Relaxed structures: Fm-3m GeTe(100) on Fm-3m CaSe(100)

5 cells of GeTe(100) on 5 of CaSe(100), with [03-1] along [01-3]; the film is strained by −0.4% and −0.4% in the plane and +0.2% along its normal. The learned potential PET-MAD placed the film on the substrate, for up to three pairs of terminations. DFT then relaxed up to 6 Å on each side of the interface, with the rest of the substrate held and the rest of the film rigid, and the same atoms of each slab alone.

The interface (35 Ca, 40 Ge, 35 Se and 40 Te atoms), relaxed in r2SCAN+rVV10:
150
Lattice="4.1864 8.3727 0 -8.3727 4.1864 0 0 0 56" pbc="T T F"
Se -2.093 2.092 7.069
Se -6.279 6.279 7.069
Se -2.093 6.279 7.069
Se 2.094 6.279 7.069
Se -2.093 10.465 7.069
Ca -8.372 4.185 7.181
Ca -4.186 4.185 7.181
Ca 0.001 4.185 7.181
Ca -4.186 8.372 7.181
Ca 0.001 8.372 7.181
Ca -2.093 2.093 10.035
Ca -6.279 6.279 10.035
Ca -2.093 6.279 10.035
Ca 2.094 6.279 10.035
Ca -2.093 10.466 10.035
Se -4.188 4.186 10.076
Se -0.002 4.186 10.076
Se -4.188 8.372 10.076
Se -0.002 8.372 10.076
Se 4.185 8.372 10.076
Ca 0 0 13.014
Se -2.093 2.093 13.014
Ca -4.186 4.186 13.014
Ca 0 4.186 13.014
Se -6.279 6.279 13.014
Se -2.093 6.28 13.014
Se 2.093 6.279 13.014
Ca -4.186 8.373 13.014
Ca 0 8.373 13.014
Se -2.093 10.466 13.014
Se 0 0 15.974
Ca -2.093 2.093 15.974
Se -4.186 4.186 15.974
Se 0 4.186 15.974
Ca -6.279 6.279 15.974
Ca -2.093 6.28 15.974
Ca 2.093 6.279 15.974
Se -4.186 8.373 15.974
Se 0 8.373 15.974
Ca -2.093 10.466 15.974
Ca 0 0 18.934
Se -2.093 2.093 18.934
Ca -4.186 4.186 18.934
Ca 0 4.186 18.934
Se -6.279 6.279 18.934
Se -2.093 6.28 18.934
Se 2.093 6.279 18.934
Ca -4.186 8.373 18.934
Ca 0 8.373 18.934
Se -2.093 10.466 18.934
Se -0.003 8.372 21.84
Ca -2.1 2.092 21.882
Se -8.357 4.202 21.9
Se -4.204 4.204 21.9
Se 0.016 4.169 21.896
Ca -6.283 6.278 21.887
Ca -2.087 6.277 21.884
Ca 2.093 6.288 21.883
Se -4.206 8.355 21.898
Ca -2.095 10.46 21.884
Se -2.108 2.08 24.779
Ca -4.148 4.158 24.838
Ca -0.039 4.206 24.832
Se -2.078 6.283 24.794
Se 2.08 6.296 24.789
Ca 4.162 8.337 24.847
Ca -4.164 8.413 24.828
Ca -0.002 8.374 24.767
Se -2.088 10.451 24.787
Se -6.279 6.284 25.093
Ge -6.351 6.296 27.864
Te -0.756 2.684 28.091
Te -6.614 3.495 28.111
Te 0.071 8.504 28.069
Ge -3.801 2.902 28.203
Ge -0.551 5.516 28.232
Te -3.31 6.016 28.169
Ge 2.813 7.92 28.171
Te -5.767 9.313 28.153
Ge -2.97 8.849 28.268
Ge -0.796 2.583 30.932
Ge -6.702 3.492 30.93
Te -3.673 3.077 30.987
Ge 2.492 5.051 30.974
Te -0.338 5.593 31.02
Ge -3.418 5.946 30.969
Te 3.015 8.107 30.959
Te -2.842 8.959 31.047
Te -6.204 6.429 31.096
Ge -0.023 8.449 31.062
Te -0.764 2.661 34.074
Ge -3.695 3.08 34.074
Te -6.625 3.499 34.074
Te 2.585 5.173 34.074
Ge -0.346 5.592 34.074
Te -3.276 6.011 34.074
Ge -6.207 6.429 34.074
Ge 3.003 8.104 34.074
Te 0.073 8.522 34.074
Ge -2.858 8.941 34.074
Ge -0.764 2.661 37.052
Te -3.695 3.08 37.052
Ge -6.625 3.499 37.052
Ge 2.585 5.173 37.052
Te -0.346 5.592 37.052
Ge -3.276 6.011 37.052
Te -6.207 6.429 37.052
Te 3.003 8.104 37.052
Ge 0.073 8.522 37.052
Te -2.858 8.941 37.052
Te -0.764 2.661 40.031
Ge -3.695 3.08 40.031
Te -6.625 3.499 40.031
Te 2.585 5.173 40.031
Ge -0.346 5.592 40.031
Te -3.276 6.011 40.031
Ge -6.207 6.429 40.031
Ge 3.003 8.104 40.031
Te 0.073 8.522 40.031
Ge -2.858 8.941 40.031
Ge -0.764 2.661 43.009
Te -3.695 3.08 43.009
Ge -6.625 3.499 43.009
Ge 2.585 5.173 43.009
Te -0.346 5.592 43.009
Ge -3.276 6.011 43.009
Te -6.207 6.429 43.009
Te 3.003 8.104 43.009
Ge 0.073 8.522 43.009
Te -2.858 8.941 43.009
Te -0.711 2.589 46.026
Te -6.572 3.427 46.026
Te -3.223 5.939 46.026
Te 0.126 8.45 46.026
Te -5.735 9.288 46.026
Ge -3.75 3.151 46.142
Ge -0.401 5.662 46.142
Ge -6.262 6.5 46.142
Ge 2.948 8.174 46.142
Ge -2.913 9.011 46.142
Ge -0.859 2.801 48.808
Ge -6.72 3.638 48.808
Ge 2.49 5.312 48.808
Ge -3.371 6.15 48.808
Ge -0.022 8.662 48.808
Te -3.63 2.99 48.99
Te -0.28 5.502 48.99
Te -6.141 6.339 48.99
Te 3.069 8.013 48.99
Te -2.792 8.851 48.99

The strained slab of Fm-3m GeTe(100) alone (40 Ge and 40 Te atoms), relaxed in r2SCAN+rVV10:
80
Lattice="4.1864 8.3727 0 -8.3727 4.1864 0 0 0 34.56" pbc="T T F"
Te -0.766 2.575 6.807
Te -6.627 3.412 6.807
Te -3.278 5.924 6.807
Te 0.071 8.436 6.807
Te -5.79 9.273 6.807
Ge -3.846 3.154 7.016
Ge -0.497 5.666 7.016
Ge -6.358 6.503 7.016
Ge 2.852 8.178 7.016
Ge -3.009 9.015 7.016
Ge -0.869 2.686 9.656
Ge -6.729 3.523 9.656
Ge 2.481 5.198 9.656
Ge -3.38 6.035 9.656
Ge -0.031 8.547 9.656
Te -3.716 2.996 9.786
Te -0.367 5.508 9.786
Te -6.228 6.345 9.786
Te 2.982 8.019 9.786
Te -2.879 8.857 9.786
Te -0.816 2.617 12.812
Ge -3.746 3.036 12.812
Te -6.677 3.454 12.812
Te 2.533 5.129 12.812
Ge -0.397 5.548 12.812
Te -3.328 5.966 12.812
Ge -6.258 6.385 12.812
Ge 2.952 8.059 12.812
Te 0.022 8.478 12.812
Ge -2.909 8.897 12.812
Ge -0.816 2.617 15.791
Te -3.746 3.036 15.791
Ge -6.677 3.454 15.791
Ge 2.533 5.129 15.791
Te -0.397 5.548 15.791
Ge -3.328 5.966 15.791
Te -6.258 6.385 15.791
Te 2.952 8.059 15.791
Ge 0.022 8.478 15.791
Te -2.909 8.897 15.791
Te -0.816 2.617 18.769
Ge -3.746 3.036 18.769
Te -6.677 3.454 18.769
Te 2.533 5.129 18.769
Ge -0.397 5.548 18.769
Te -3.328 5.966 18.769
Ge -6.258 6.385 18.769
Ge 2.952 8.059 18.769
Te 0.022 8.478 18.769
Ge -2.909 8.897 18.769
Ge -0.816 2.617 21.747
Te -3.746 3.036 21.747
Ge -6.677 3.454 21.747
Ge 2.533 5.129 21.747
Te -0.397 5.548 21.747
Ge -3.328 5.966 21.747
Te -6.258 6.385 21.747
Te 2.952 8.059 21.747
Ge 0.022 8.478 21.747
Te -2.909 8.897 21.747
Te -0.762 2.545 24.765
Te -6.623 3.382 24.765
Te -3.274 5.894 24.765
Te 0.075 8.406 24.765
Te -5.786 9.243 24.765
Ge -3.801 3.106 24.881
Ge -0.452 5.618 24.881
Ge -6.313 6.455 24.881
Ge 2.897 8.13 24.881
Ge -2.964 8.967 24.881
Ge -0.91 2.756 27.547
Ge -6.771 3.594 27.547
Ge 2.439 5.268 27.547
Ge -3.422 6.105 27.547
Ge -0.073 8.617 27.547
Te -3.681 2.946 27.728
Te -0.332 5.457 27.728
Te -6.192 6.295 27.728
Te 3.018 7.969 27.728
Te -2.843 8.806 27.728
